Relaxed surfaces of Sc9Al3O2 (P-3m1)

Miller indices refer to the conventional cell with roughly a = 6.2 Å, c = 7.7 Å. A slab's termination, or an adsorbate's site, needn't be the most stable one. Unless it was free, the lattice is the bulk crystal's, which may come from another functional.

A (0001) slab (3 Al, 2 O and 9 Sc atoms, net moment 3 μB), relaxed in r2SCAN:
14
Lattice="6.2257 0 0 -3.1128 5.3916 0 0 0 19.995" pbc="T T F"
Sc 1.559 0.9 7.426
Sc 4.667 0.9 7.426
Sc 3.113 3.591 7.426
Al 0 3.594 7.528
O 3.113 1.797 8.744
Al 0 0 9.998
Sc 3.113 0 9.998
Sc -1.556 2.696 9.998
Sc 1.556 2.696 9.998
O 0 3.594 11.251
Al 3.113 1.797 12.467
Sc 0 1.8 12.569
Sc -1.554 4.491 12.569
Sc 1.554 4.491 12.569

A (0001) slab with O added as an adsorbate (3 Al, 3 O and 9 Sc atoms, net moment 3.1 μB), relaxed in r2SCAN with the first 9 atoms held:
15
Lattice="6.2257 0 0 -3.1128 5.3916 0 0 0 19.995" pbc="T T F"
Sc 1.559 0.9 6.176
Sc 4.667 0.9 6.176
Sc 3.113 3.591 6.176
Al 0 3.594 6.278
O 3.113 1.797 7.494
Al 0 0 8.748
Sc 3.113 0 8.748
Sc -1.556 2.696 8.748
Sc 1.556 2.696 8.748
O 0 3.594 10.031
Al 3.114 1.798 11.173
Sc 0.002 1.797 11.363
Sc -1.556 4.495 11.363
Sc 1.558 4.494 11.363
O 0.001 0 12.19
